Relaxed structures from a DFT study of these cases:
- a C dangling bond (backed by three Si) with added F near the interface of SiO2 on the polar faces of 4H-SiC (model 3)
- a C dangling bond (backed by three Si) near the interface of SiO2 on the polar faces of 4H-SiC (model 3)

They can include metastable forms and reference structures, such as a clean host or a free molecule. Learned potentials proposed many of the starting structures, and made any amorphous part.

A periodic cell (C91H7O62Si119, charge -1), relaxed in r2SCAN:
279
Lattice="11.0972 0 0 -0.4268 11.089 0 -0.2774 0.1456 26.3739" pbc="T T T"
C 4.12 4.5 0.606
C 3.269 7.487 0.587
C 0.034 0.062 0.738
C 8.027 0.793 0.664
C 5.022 1.53 0.697
C 1.958 2.19 0.744
C 10.114 3.015 0.709
C 7.132 3.767 0.671
C 1.147 5.225 0.736
C 5.508 9.647 0.672
C 9.292 5.966 0.789
C 6.309 6.711 0.757
C 0.326 8.177 0.793
C 8.508 8.985 0.819
C 2.41 10.408 0.834
Si 9.78 1.336 1.226
Si 3.704 2.755 1.232
Si 6.739 2.033 1.297
Si 0.654 3.482 1.271
Si 8.894 4.199 1.275
Si 5.855 4.979 1.297
Si 2.851 5.735 1.258
Si 8.032 7.199 1.337
Si 5.01 7.943 1.294
Si 4.184 10.888 1.27
Si -0.112 6.452 1.357
Si 2.021 8.66 1.37
Si 10.227 9.462 1.399
Si 7.177 10.196 1.36
Si 1.616 0.554 1.608
C 9.725 1.265 3.202
C 6.726 2.023 3.193
C 3.723 2.763 3.165
C 0.753 3.499 3.217
C 8.844 4.246 3.215
C 5.856 4.982 3.192
C 2.882 5.731 3.175
C -0.101 6.458 3.247
C 8.013 7.218 3.227
C 5.007 7.942 3.194
C 7.163 10.163 3.237
C 4.166 10.889 3.192
C 2.036 8.665 3.26
C 10.173 9.426 3.281
C 1.612 0.544 3.403
Si 6.301 0.301 3.836
Si 8.447 2.513 3.818
Si 5.437 3.256 3.809
Si 2.447 3.998 3.814
Si 10.561 4.725 3.839
Si 7.579 5.471 3.827
Si 4.58 6.214 3.821
Si 6.723 8.434 3.838
Si 3.339 1.05 3.873
Si 0.302 1.8 3.886
Si 1.605 6.941 3.861
Si 9.724 7.695 3.868
Si 3.74 9.17 3.851
Si 0.763 9.889 3.934
Si 8.879 10.659 3.864
C 6.3 0.294 5.738
C 8.435 2.511 5.733
C 5.443 3.256 5.718
C 2.463 4.001 5.732
C 10.571 4.738 5.75
C 7.573 5.478 5.735
C 4.585 6.217 5.726
C 6.719 8.428 5.74
C 3.328 1.045 5.768
C 0.32 1.787 5.781
C 1.61 6.95 5.762
C 9.718 7.693 5.767
C 3.738 9.173 5.754
C 0.759 9.9 5.815
C 8.866 10.643 5.767
Si 6.725 2.023 6.341
Si 8.863 4.243 6.346
Si 5.865 4.985 6.342
Si 1.608 0.554 6.394
Si 9.712 1.284 6.372
Si 3.741 2.775 6.36
Si 0.756 3.513 6.373
Si 2.886 5.719 6.367
Si -0.098 6.461 6.379
Si 8.005 7.199 6.361
Si 5.013 7.935 6.363
Si 2.039 8.668 6.401
Si 10.14 9.413 6.405
Si 7.155 10.148 6.364
Si 4.171 10.895 6.375
C 6.72 2.018 8.232
C 8.87 4.247 8.238
C 5.861 4.984 8.237
C 1.605 0.553 8.297
C 9.716 1.279 8.258
C 3.734 2.771 8.251
C 0.761 3.512 8.273
C 2.882 5.723 8.267
C -0.091 6.474 8.279
C 8.013 7.203 8.253
C 5.009 7.932 8.26
C 2.035 8.674 8.298
C 10.145 9.418 8.303
C 7.155 10.139 8.259
C 4.162 10.891 8.264
Si 7.156 3.752 8.832
Si 10.988 0.057 8.926
Si 8.008 0.782 8.859
Si 5.003 1.536 8.868
Si 2.039 2.282 8.914
Si 10.146 3.003 8.87
Si 4.152 4.488 8.884
Si 1.179 5.237 8.909
Si 9.298 5.978 8.878
Si 6.307 6.711 8.866
Si 3.306 7.437 8.919
Si 0.328 8.194 8.941
Si 8.442 8.915 8.917
Si 5.444 9.656 8.882
Si 2.457 10.401 8.913
C 8.001 0.769 10.737
C 7.159 3.754 10.702
C 6.315 6.714 10.75
C 10.982 0.065 10.844
C 4.993 1.534 10.758
C 2.043 2.288 10.829
C 10.146 2.993 10.756
C 4.144 4.489 10.784
C 1.174 5.241 10.815
C 9.316 5.983 10.769
C 3.297 7.433 10.835
C 8.453 8.905 10.838
C 5.441 9.649 10.772
C 2.453 10.406 10.813
C 0.335 8.21 10.869
Si 6.72 2.021 11.284
Si 8.878 4.246 11.311
Si 5.873 4.985 11.309
Si 1.604 0.559 11.44
Si 9.665 1.293 11.426
Si 0.738 3.516 11.412
Si 8.022 7.159 11.437
Si 5.021 7.919 11.392
Si 7.152 10.138 11.388
Si 4.169 10.891 11.391
Si 3.759 2.779 11.466
Si 2.87 5.702 11.475
Si -0.088 6.479 11.464
Si 2.048 8.697 11.493
Si 10.147 9.438 11.515
C 6.715 2.001 13.098
C 8.904 4.258 13.137
C 5.855 4.99 13.128
C 1.605 0.592 13.327
C 0.708 3.521 13.297
C 5.027 7.886 13.27
C 7.138 10.114 13.267
C 4.188 10.887 13.279
C 9.612 1.303 13.356
C 2.864 5.681 13.442
C -0.063 6.491 13.389
C 8.026 7.114 13.37
C 2.079 8.726 13.434
C 3.791 2.785 13.453
C 10.153 9.464 13.485
Si 6.321 0.337 13.775
Si 0.238 1.799 13.845
Si 6.739 8.357 13.849
Si 3.359 1.029 13.92
Si 8.283 2.658 13.863
Si 5.646 3.304 13.894
Si 10.512 4.763 13.889
Si 7.535 5.269 13.886
Si 4.632 6.143 13.867
Si 2.387 3.919 14.046
Si 1.65 7 14.04
Si 9.714 7.687 14.021
Si 3.853 9.165 13.967
Si 8.776 10.666 14.003
Si 0.805 9.997 14.072
C 7.163 3.732 15.115
O 6.438 0.557 15.394
O 3.422 0.851 15.546
O 0.09 1.867 15.46
O 10.211 4.829 15.523
O 4.854 5.944 15.481
H 9.701 7.653 15.505
O 6.702 8.258 15.477
O 4.221 9.148 15.604
O 8.453 10.684 15.64
O 2.048 3.641 15.683
O 1.776 7.199 15.68
O 1.014 10.247 15.721
H 7.169 3.725 16.2
Si 1.012 2.649 16.527
Si 5.544 8.749 16.5
Si 7.103 11.108 16.458
Si 2.401 0.171 16.599
Si 10.512 4.884 17.108
Si 4.713 6.046 17.078
Si 1.868 6.754 17.234
O 1.704 1.449 17.344
O 6.294 9.955 17.287
O 7.901 1.208 17.466
O -0.001 3.428 17.52
O 0.593 5.869 17.507
O 3.179 5.865 17.496
O 5.206 7.536 17.514
O 5.519 4.862 17.801
O 2.732 10.535 17.813
O 9.322 5.498 18.024
O 1.837 7.853 18.419
Si 7.606 1.666 18.968
O 7.051 3.184 19.017
Si 5.736 4.105 19.213
Si 9.633 6.27 19.449
O 10.518 7.648 19.424
Si 2.59 10.535 19.428
O 4.479 3.172 19.629
O 6.525 0.685 19.689
Si 0.92 8.219 19.722
O 9.003 1.591 19.779
O 1.164 9.832 19.831
O 3.842 9.621 19.919
O 8.182 6.684 20.004
O 3.071 0.944 20.059
O 5.989 5.225 20.346
O 10.429 5.169 20.348
O 5.887 7.878 20.493
Si 3.852 2.184 20.765
Si 6.78 6.564 20.791
Si 4.787 8.935 21.041
O 1.371 7.626 21.169
Si 6.283 0.603 21.306
Si 9.065 1.68 21.391
O 5.027 1.542 21.677
O 2.923 3.055 21.748
O 9.43 3.18 21.812
Si 10.36 4.493 21.82
O 5.591 10.16 21.752
O 10.13 0.64 21.996
O 7.608 1.242 21.975
O 3.826 8.124 22.041
O 2.801 5.699 22.088
Si 2.478 7.275 22.305
O 0.701 4.15 22.436
O 7.111 6.414 22.366
Si 2.301 4.257 22.632
O 9.632 5.571 22.75
O 8.756 9.62 23.25
Si 8.254 6 23.432
Si 9.505 11.048 23.448
O 2.02 7.605 23.856
O -0.121 11.02 24.109
O 2.713 4.189 24.206
O 8.675 7.276 24.307
O 9.012 0.816 24.439
Si 8.067 8.739 24.424
O 7.749 4.911 24.469
O 6.459 8.619 24.516
O 7.117 2.424 24.639
O 5.281 4.136 24.61
O 3.97 9.108 24.678
O 5.962 11.103 24.66
O 4.07 6.406 24.753
Si 3.921 4.822 25.117
Si 3.169 7.736 25.058
Si 7.594 1.004 25.192
Si 6.766 3.871 25.199
Si 5.392 9.677 25.193
Si 0.828 0.388 25.565
O 1.429 1.935 25.694
O 8.549 9.434 25.79
O 1.736 10.51 25.783
H 4.751 1.662 25.971
H 0.809 5.374 26.011
H 6.053 6.854 26.036
H 9.062 6.121 26.075
H 0.051 8.336 26.069

A periodic cell (C91H7O62Si119, charge +1), relaxed in r2SCAN:
279
Lattice="11.0972 0 0 -0.4268 11.089 0 -0.2774 0.1456 26.3739" pbc="T T T"
C 4.121 4.493 0.589
C 3.272 7.483 0.572
C 0.042 0.043 0.731
C 8.025 0.781 0.651
C 5.03 1.522 0.681
C 1.959 2.177 0.737
C 7.129 3.76 0.66
C 1.152 5.222 0.725
C 6.31 6.707 0.743
C 5.505 9.643 0.658
C 9.297 5.968 0.777
C 0.334 8.169 0.772
C 8.509 8.98 0.801
C 2.414 10.411 0.823
C 10.119 2.999 1.016
Si 9.76 1.207 1.245
Si 3.723 2.75 1.219
Si 6.736 2.023 1.296
Si 0.767 3.504 1.336
Si 8.809 4.268 1.316
Si 5.841 4.983 1.289
Si 2.871 5.741 1.25
Si 8.021 7.206 1.329
Si 5.009 7.94 1.284
Si 4.191 10.88 1.268
Si -0.106 6.455 1.356
Si 2.031 8.653 1.358
Si 10.227 9.433 1.391
Si 7.166 10.174 1.353
Si 1.626 0.537 1.608
C 3.724 2.76 3.15
C 9.73 1.283 3.208
C 6.727 2.02 3.184
C 0.75 3.502 3.245
C 8.853 4.239 3.234
C 5.856 4.981 3.18
C 2.885 5.732 3.163
C -0.097 6.459 3.237
C 8.014 7.219 3.215
C 5.008 7.941 3.183
C 2.039 8.666 3.245
C 7.163 10.161 3.225
C 4.168 10.887 3.184
C 10.177 9.422 3.268
C 1.614 0.542 3.396
Si 6.298 0.296 3.839
Si 8.43 2.507 3.835
Si 5.437 3.256 3.81
Si 2.479 4.008 3.824
Si 7.561 5.49 3.833
Si 4.583 6.219 3.822
Si 6.719 8.432 3.839
Si 3.346 1.046 3.876
Si 0.32 1.788 3.904
Si 10.568 4.745 3.864
Si 1.612 6.946 3.863
Si 9.724 7.694 3.872
Si 3.743 9.168 3.851
Si 0.768 9.883 3.937
Si 8.873 10.633 3.862
C 6.301 0.294 5.73
C 8.437 2.512 5.73
C 5.443 3.256 5.708
C 2.464 4.001 5.725
C 7.578 5.476 5.728
C 4.587 6.217 5.718
C 6.722 8.428 5.731
C 3.74 9.172 5.745
C 3.33 1.044 5.761
C 0.322 1.787 5.781
C 10.573 4.741 5.752
C 1.612 6.951 5.754
C 9.72 7.695 5.76
C 0.762 9.9 5.807
C 8.87 10.649 5.753
Si 6.72 2.021 6.348
Si 5.863 4.983 6.346
Si 1.615 0.55 6.403
Si 9.713 1.284 6.382
Si 3.744 2.77 6.365
Si 0.761 3.515 6.385
Si 8.863 4.245 6.357
Si 2.889 5.724 6.373
Si -0.093 6.469 6.389
Si 8.009 7.204 6.367
Si 5.014 7.936 6.368
Si 2.043 8.669 6.407
Si 10.148 9.414 6.409
Si 7.152 10.148 6.366
Si 4.172 10.892 6.379
C 6.722 2.019 8.226
C 3.734 2.773 8.244
C 8.872 4.248 8.234
C 5.864 4.986 8.229
C 8.014 7.203 8.247
C 1.606 0.554 8.292
C 9.717 1.281 8.254
C 0.763 3.514 8.269
C 2.884 5.724 8.261
C -0.089 6.476 8.275
C 5.011 7.933 8.254
C 2.036 8.675 8.293
C 10.145 9.42 8.296
C 7.159 10.141 8.251
C 4.164 10.892 8.258
Si 7.156 3.753 8.836
Si 10.991 0.057 8.932
Si 8.008 0.782 8.863
Si 5.005 1.535 8.872
Si 2.042 2.282 8.92
Si 10.148 3.004 8.877
Si 4.154 4.489 8.889
Si 1.182 5.24 8.915
Si 9.3 5.98 8.883
Si 6.309 6.712 8.87
Si 3.308 7.439 8.924
Si 0.331 8.197 8.948
Si 8.444 8.916 8.922
Si 5.445 9.656 8.885
Si 2.459 10.401 8.918
C 8.001 0.771 10.733
C 7.159 3.756 10.697
C 6.316 6.716 10.745
C 10.982 0.066 10.839
C 4.993 1.536 10.752
C 2.043 2.29 10.825
C 10.147 2.994 10.753
C 4.144 4.491 10.779
C 1.175 5.244 10.812
C 9.316 5.985 10.766
C 3.297 7.435 10.831
C 8.454 8.907 10.833
C 5.441 9.651 10.767
C 2.453 10.408 10.809
C 0.334 8.212 10.865
Si 6.72 2.024 11.287
Si 8.877 4.249 11.315
Si 5.873 4.988 11.312
Si 1.605 0.562 11.444
Si 9.665 1.295 11.432
Si 0.738 3.519 11.417
Si 8.021 7.161 11.443
Si 5.021 7.921 11.397
Si 7.152 10.14 11.393
Si 4.169 10.893 11.395
Si 3.759 2.782 11.473
Si 2.871 5.705 11.481
Si -0.088 6.481 11.47
Si 2.048 8.7 11.498
Si 10.147 9.44 11.522
C 6.715 2.003 13.095
C 8.903 4.26 13.134
C 5.855 4.992 13.127
C 1.605 0.594 13.324
C 0.707 3.524 13.294
C 5.026 7.887 13.268
C 7.138 10.116 13.264
C 4.188 10.889 13.274
C 9.611 1.305 13.354
C 3.791 2.787 13.449
C 2.864 5.682 13.437
C -0.064 6.493 13.387
C 8.026 7.116 13.368
C 2.079 8.728 13.429
C 10.152 9.466 13.482
Si 6.321 0.339 13.777
Si 0.238 1.801 13.849
Si 3.359 1.03 13.923
Si 8.282 2.66 13.866
Si 5.647 3.307 13.896
Si 10.511 4.765 13.893
Si 7.535 5.271 13.889
Si 4.632 6.145 13.872
Si 6.738 8.358 13.853
Si 2.387 3.921 14.048
Si 1.65 7.003 14.041
Si 9.714 7.689 14.024
Si 3.853 9.168 13.97
Si 8.775 10.668 14.007
Si 0.805 9.999 14.075
C 7.163 3.735 15.114
O 6.439 0.56 15.391
O 3.423 0.85 15.544
O 0.089 1.873 15.46
O 10.201 4.827 15.52
O 4.854 5.942 15.481
H 9.7 7.657 15.506
O 6.698 8.258 15.477
O 4.221 9.152 15.6
O 8.451 10.687 15.638
O 2.048 3.643 15.679
O 1.779 7.205 15.675
O 1.014 10.25 15.718
H 7.169 3.728 16.2
Si 1.013 2.652 16.53
Si 5.541 8.751 16.503
Si 7.101 11.11 16.46
Si 2.401 0.172 16.601
Si 10.506 4.886 17.107
Si 4.706 6.047 17.08
Si 1.863 6.758 17.231
O 1.706 1.451 17.343
O 6.291 9.958 17.286
O 7.897 1.215 17.463
O 0.003 3.436 17.52
O 0.577 5.885 17.493
O 3.17 5.863 17.489
O 5.197 7.538 17.513
O 5.514 4.867 17.807
O 2.73 10.532 17.814
O 9.313 5.491 18.027
O 1.833 7.855 18.418
Si 7.599 1.671 18.963
O 7.039 3.184 19.026
Si 5.724 4.106 19.216
Si 9.627 6.268 19.445
O 10.509 7.646 19.424
Si 2.586 10.53 19.428
O 4.466 3.175 19.634
O 6.532 0.679 19.692
Si 0.911 8.22 19.713
O 8.998 1.606 19.779
O 1.159 9.83 19.836
O 3.837 9.614 19.922
O 8.181 6.672 20.024
O 3.072 0.935 20.067
O 10.428 5.168 20.349
O 5.977 5.219 20.359
O 5.886 7.876 20.507
Si 3.852 2.177 20.764
Si 6.772 6.557 20.792
Si 4.781 8.933 21.042
O 1.361 7.619 21.164
Si 6.283 0.598 21.304
Si 9.054 1.692 21.384
O 5.035 1.547 21.68
O 2.923 3.038 21.763
O 9.408 3.189 21.832
Si 10.357 4.492 21.813
O 5.582 10.158 21.764
O 10.137 0.664 21.996
O 7.613 1.223 21.991
O 2.797 5.691 22.09
O 3.821 8.12 22.051
Si 2.471 7.269 22.285
O 0.691 4.136 22.446
O 7.103 6.404 22.378
Si 2.292 4.247 22.617
O 9.646 5.57 22.767
O 8.742 9.635 23.247
Si 8.261 6.005 23.42
Si 9.506 11.055 23.426
O 2.016 7.586 23.852
O -0.121 11.011 24.102
O 2.701 4.189 24.207
O 8.674 7.276 24.316
Si 8.062 8.739 24.409
O 9.045 0.824 24.466
O 7.775 4.918 24.492
O 6.455 8.616 24.517
O 5.28 4.123 24.598
O 7.153 2.43 24.655
O 3.957 9.114 24.677
O 5.959 11.105 24.652
O 4.091 6.406 24.753
Si 3.171 7.728 25.029
Si 3.918 4.822 25.088
Si 7.598 0.987 25.163
Si 6.763 3.88 25.172
Si 5.385 9.674 25.171
Si 0.825 0.396 25.54
O 1.346 1.977 25.694
O 8.544 9.44 25.782
O 1.754 10.563 25.776
H 4.761 1.65 25.956
H 0.826 5.351 26
H 6.051 6.853 26.021
H 0.054 8.323 26.048
H 9.043 6.125 26.062

A periodic cell (C91H7O62Si119, charge -1), relaxed in HSE06:
279
Lattice="11.0972 0 0 -0.4268 11.089 0 -0.2774 0.1456 26.3739" pbc="T T T"
C 4.114 4.497 0.62
C 3.266 7.486 0.601
C 8.024 0.792 0.684
C 5.019 1.53 0.718
C 10.111 3.014 0.734
C 7.129 3.766 0.689
C 5.504 9.645 0.694
C 0.03 0.063 0.758
C 1.952 2.188 0.758
C 1.144 5.223 0.756
C 9.288 5.966 0.806
C 6.305 6.711 0.777
C 0.324 8.176 0.811
C 8.507 8.981 0.83
C 2.403 10.41 0.841
Si 9.777 1.336 1.249
Si 6.736 2.032 1.315
Si 3.698 2.753 1.251
Si 0.652 3.481 1.295
Si 8.891 4.2 1.295
Si 5.849 4.978 1.312
Si 2.848 5.735 1.274
Si 5.005 7.941 1.312
Si 4.178 10.887 1.287
Si -0.115 6.451 1.374
Si 8.028 7.199 1.358
Si 2.019 8.661 1.385
Si 10.224 9.461 1.417
Si 7.176 10.193 1.375
Si 1.614 0.554 1.627
C 9.723 1.263 3.216
C 6.725 2.023 3.208
C 3.72 2.763 3.179
C 0.752 3.499 3.233
C 8.84 4.246 3.229
C 5.853 4.981 3.205
C 2.88 5.731 3.187
C 8.01 7.217 3.244
C 5.003 7.941 3.209
C 7.161 10.162 3.249
C 4.163 10.888 3.205
C -0.103 6.458 3.262
C 2.035 8.665 3.272
C 10.172 9.426 3.296
C 1.61 0.543 3.42
Si 6.299 0.3 3.845
Si 8.446 2.512 3.829
Si 5.435 3.256 3.82
Si 2.446 3.998 3.826
Si 10.558 4.724 3.85
Si 7.576 5.471 3.839
Si 4.578 6.213 3.832
Si 6.719 8.433 3.849
Si 3.338 1.05 3.885
Si 0.3 1.8 3.898
Si 1.603 6.941 3.871
Si 9.722 7.694 3.879
Si 3.737 9.169 3.862
Si 0.762 9.888 3.946
Si 8.877 10.658 3.876
C 6.298 0.293 5.744
C 8.434 2.511 5.739
C 5.441 3.256 5.724
C 2.462 4.001 5.738
C 7.572 5.478 5.742
C 4.583 6.217 5.733
C 6.717 8.428 5.747
C 3.328 1.045 5.776
C 0.319 1.787 5.789
C 10.57 4.739 5.757
C 1.609 6.95 5.768
C 9.717 7.694 5.775
C 3.737 9.173 5.761
C 0.758 9.9 5.823
C 8.865 10.642 5.774
Si 6.724 2.023 6.344
Si 8.861 4.243 6.348
Si 5.864 4.984 6.346
Si 1.607 0.554 6.398
Si 9.711 1.283 6.376
Si 3.74 2.775 6.364
Si 0.756 3.514 6.377
Si 2.885 5.719 6.371
Si -0.099 6.461 6.382
Si 8.004 7.199 6.364
Si 5.011 7.935 6.367
Si 2.038 8.668 6.406
Si 10.14 9.413 6.409
Si 7.154 10.147 6.367
Si 4.17 10.894 6.379
C 6.719 2.017 8.232
C 8.871 4.248 8.237
C 5.86 4.984 8.237
C 1.605 0.553 8.298
C 9.716 1.279 8.258
C 3.733 2.772 8.251
C 0.761 3.513 8.274
C 2.882 5.724 8.267
C -0.091 6.475 8.278
C 8.013 7.203 8.252
C 5.008 7.933 8.26
C 2.035 8.674 8.3
C 10.145 9.418 8.305
C 7.155 10.139 8.259
C 4.162 10.891 8.265
Si 7.156 3.752 8.827
Si 10.988 0.057 8.924
Si 8.008 0.781 8.854
Si 5.003 1.536 8.865
Si 2.039 2.283 8.912
Si 10.146 3.002 8.866
Si 4.151 4.488 8.882
Si 1.179 5.238 8.906
Si 9.299 5.978 8.873
Si 6.307 6.711 8.861
Si 3.305 7.437 8.917
Si 0.329 8.195 8.94
Si 8.443 8.915 8.915
Si 5.444 9.656 8.879
Si 2.456 10.402 8.911
C 8.002 0.769 10.729
C 10.148 2.992 10.748
C 7.161 3.755 10.692
C 6.317 6.715 10.74
C 10.982 0.066 10.838
C 4.992 1.535 10.751
C 2.044 2.29 10.824
C 4.143 4.489 10.777
C 1.175 5.243 10.809
C 9.318 5.984 10.761
C 3.297 7.433 10.83
C 8.454 8.905 10.831
C 5.441 9.65 10.766
C 2.454 10.407 10.809
C 0.336 8.211 10.863
Si 6.721 2.021 11.269
Si 8.88 4.247 11.297
Si 5.873 4.986 11.293
Si 1.605 0.561 11.43
Si 9.665 1.294 11.417
Si 0.737 3.517 11.402
Si 8.023 7.158 11.426
Si 5.022 7.919 11.381
Si 7.154 10.139 11.377
Si 4.171 10.892 11.383
Si 3.76 2.78 11.46
Si 2.87 5.703 11.468
Si -0.087 6.48 11.455
Si 2.049 8.698 11.486
Si 10.148 9.439 11.507
C 6.715 2 13.079
C 8.909 4.26 13.12
C 5.856 4.991 13.108
C 1.606 0.596 13.315
C 9.609 1.307 13.344
C 0.708 3.525 13.284
C 5.029 7.884 13.256
C 7.141 10.113 13.253
C 4.191 10.888 13.269
C 3.796 2.787 13.442
C 2.864 5.682 13.43
C -0.061 6.494 13.377
C 8.028 7.109 13.352
C 2.083 8.729 13.424
C 10.155 9.466 13.47
Si 6.326 0.338 13.761
Si 0.238 1.803 13.829
Si 8.281 2.66 13.841
Si 6.742 8.354 13.828
Si 3.361 1.029 13.908
Si 5.65 3.306 13.871
Si 10.513 4.767 13.878
Si 7.536 5.268 13.862
Si 4.634 6.142 13.851
Si 2.388 3.918 14.028
Si 1.651 7.003 14.029
Si 9.714 7.688 14.002
Si 3.859 9.165 13.952
Si 8.778 10.667 13.985
Si 0.808 10.001 14.058
C 7.163 3.734 15.085
O 6.455 0.561 15.376
O 0.088 1.875 15.441
O 3.421 0.848 15.531
O 10.209 4.841 15.51
O 4.859 5.937 15.462
H 9.694 7.658 15.484
O 6.713 8.252 15.453
O 4.237 9.143 15.583
O 8.46 10.681 15.621
O 2.048 3.64 15.661
O 1.772 7.207 15.668
O 1.013 10.254 15.704
H 7.168 3.728 16.169
Si 7.114 11.103 16.439
Si 1.011 2.656 16.503
Si 5.559 8.741 16.474
Si 2.396 0.177 16.584
Si 10.518 4.893 17.094
Si 4.717 6.044 17.057
Si 1.869 6.765 17.221
O 1.7 1.457 17.32
O 6.306 9.947 17.259
O 7.914 1.192 17.458
O 0.003 3.437 17.497
O 0.601 5.873 17.49
O 3.184 5.885 17.475
O 5.225 7.528 17.486
O 5.508 4.854 17.784
O 2.716 10.545 17.806
O 9.337 5.505 18.022
O 1.833 7.853 18.415
Si 7.612 1.659 18.954
O 7.048 3.171 18.986
Si 5.74 4.098 19.192
Si 9.635 6.277 19.448
O 10.526 7.649 19.428
Si 2.588 10.541 19.421
O 4.485 3.174 19.622
O 6.53 0.684 19.675
Si 0.926 8.22 19.722
O 9.003 1.584 19.773
O 1.169 9.832 19.829
O 3.841 9.627 19.91
O 8.183 6.701 19.99
O 3.068 0.949 20.051
O 6.009 5.22 20.316
O 10.414 5.179 20.359
O 5.879 7.868 20.499
Si 3.853 2.188 20.756
Si 6.785 6.56 20.778
Si 4.785 8.939 21.031
O 1.379 7.632 21.169
Si 6.285 0.606 21.289
Si 9.067 1.67 21.384
O 5.026 1.538 21.66
O 2.935 3.067 21.74
O 5.598 10.162 21.73
O 9.454 3.164 21.798
Si 10.365 4.486 21.821
O 10.114 0.624 22.006
O 7.603 1.252 21.959
O 3.822 8.142 22.037
O 2.804 5.711 22.095
O 7.123 6.385 22.348
Si 2.483 7.286 22.308
O 0.713 4.155 22.423
Si 2.31 4.264 22.628
O 9.632 5.537 22.774
O 8.775 9.611 23.28
Si 8.249 5.983 23.432
Si 9.501 11.049 23.466
O 2.032 7.611 23.86
O -0.128 11.049 24.129
O 2.719 4.188 24.201
O 8.663 7.263 24.299
Si 8.073 8.73 24.443
O 8.994 0.805 24.451
O 7.735 4.908 24.478
O 6.467 8.628 24.54
O 5.277 4.133 24.633
O 7.109 2.421 24.662
O 3.978 9.1 24.699
O 5.953 11.103 24.69
O 4.064 6.4 24.773
Si 3.916 4.817 25.129
Si 3.172 7.732 25.071
Si 7.586 1.002 25.213
Si 6.761 3.868 25.217
Si 5.394 9.675 25.217
Si 0.823 0.399 25.587
O 1.425 1.94 25.729
O 8.557 9.402 25.817
O 1.729 10.523 25.809
H 4.748 1.661 25.993
H 0.804 5.368 26.032
H 9.052 6.124 26.092
H 6.049 6.857 26.056
H 0.048 8.335 26.089
